Relaxed structures: Fm-3m Al(100) on P63/mcm Zr5Al3C(10-10)

6 cells of Al(100) on 1 of Zr5Al3C(10-10), with [011] along [0001]; the film is strained by −0.1% and −1.7% in the plane and +1.2% along its normal. The learned potential PET-MAD placed the film on the substrate, for up to three pairs of terminations. DFT then relaxed up to 6 Å on each side of the interface, with the rest of the substrate held and the rest of the film rigid, and the same atoms of each slab alone.

The interface (Al48C4Zr20), relaxed in r2SCAN+rVV10:
72
Lattice="5.6168 0 0 0 8.2969 0 0 0 38.4" pbc="T T F"
Al 1.403 2.499 6.782
Al 4.21 5.797 6.788
Zr 2.806 0.001 7.28
Zr 0.007 8.296 7.285
Zr 4.216 3.215 8.104
Zr 1.41 5.079 8.104
Al 4.211 0.798 9.644
Al 1.407 7.496 9.648
Zr 1.406 2.278 9.654
C 0.001 4.146 9.686
C 2.81 4.147 9.684
Zr 4.217 6.014 9.654
Zr 4.214 3.213 11.278
Zr 1.407 5.08 11.278
Zr 0 0 12.047
Zr 2.808 0 12.047
Al 1.404 2.486 12.531
Al 4.213 5.811 12.531
Al 4.213 1.662 13.958
Al 1.404 6.635 13.958
Zr 0 4.148 14.442
Zr 2.808 4.148 14.442
Zr 1.404 0.935 15.246
Zr 4.213 7.363 15.246
C 0 0.001 16.834
C 2.809 0.001 16.834
Zr 4.213 1.871 16.799
Zr 1.404 6.428 16.799
Al 1.404 3.365 16.869
Al 4.212 4.934 16.869
Zr 1.405 0.936 18.469
Zr 4.213 7.365 18.469
Zr 2.808 4.15 19.323
Zr 0 4.152 19.323
Al 4.216 1.684 19.537
Al 1.407 6.618 19.537
Al 0.001 0.001 21.076
Al 2.809 0.005 21.076
Al 1.401 2.414 21.257
Al 4.21 5.889 21.258
Al 4.21 3.104 21.718
Al 1.402 5.201 21.718
Al 2.805 1.383 23.485
Al 5.614 1.382 23.484
Al 2.806 6.926 23.484
Al 5.614 6.925 23.485
Al 2.806 4.155 23.701
Al 5.614 4.154 23.701
Al 1.401 0.008 25.548
Al 4.21 0.004 25.548
Al 4.21 2.734 25.646
Al 1.401 2.751 25.607
Al 1.401 5.575 25.646
Al 4.21 5.559 25.607
Al 2.806 1.389 27.612
Al 5.614 1.389 27.612
Al 2.806 4.155 27.612
Al 5.614 4.155 27.612
Al 2.806 6.92 27.612
Al 5.614 6.92 27.612
Al 1.4 0.005 29.642
Al 4.208 0.005 29.642
Al 1.4 2.77 29.642
Al 4.208 2.77 29.642
Al 1.4 5.536 29.642
Al 4.208 5.536 29.642
Al 2.805 1.387 31.685
Al 5.613 1.387 31.685
Al 2.805 4.152 31.685
Al 5.613 4.152 31.685
Al 2.805 6.918 31.685
Al 5.613 6.918 31.685

The strained slab of Fm-3m Al(100) alone (Al36), relaxed in r2SCAN+rVV10:
36
Lattice="5.6168 0 0 0 8.2969 0 0 0 24" pbc="T T F"
Al 1.404 0.012 6.983
Al 4.212 0.012 6.983
Al 1.404 2.777 6.983
Al 4.212 2.777 6.983
Al 1.404 5.543 6.983
Al 4.212 5.543 6.983
Al 0 1.395 8.988
Al 2.808 1.395 8.988
Al 0 4.16 8.988
Al 2.808 4.16 8.988
Al 0 6.926 8.988
Al 2.808 6.926 8.988
Al 1.404 0.012 11.003
Al 4.212 0.012 11.003
Al 1.404 2.778 11.003
Al 4.212 2.778 11.003
Al 1.404 5.543 11.003
Al 4.212 5.543 11.003
Al 0 1.395 13.015
Al 2.808 1.395 13.015
Al 0 4.161 13.015
Al 2.808 4.161 13.015
Al 0 6.926 13.015
Al 2.808 6.926 13.015
Al 1.403 0.011 15.045
Al 4.211 0.011 15.045
Al 1.403 2.776 15.045
Al 4.211 2.776 15.045
Al 1.403 5.542 15.045
Al 4.211 5.542 15.045
Al 2.808 1.393 17.088
Al 5.616 1.393 17.088
Al 2.808 4.158 17.088
Al 5.616 4.158 17.088
Al 2.808 6.924 17.088
Al 5.616 6.924 17.088
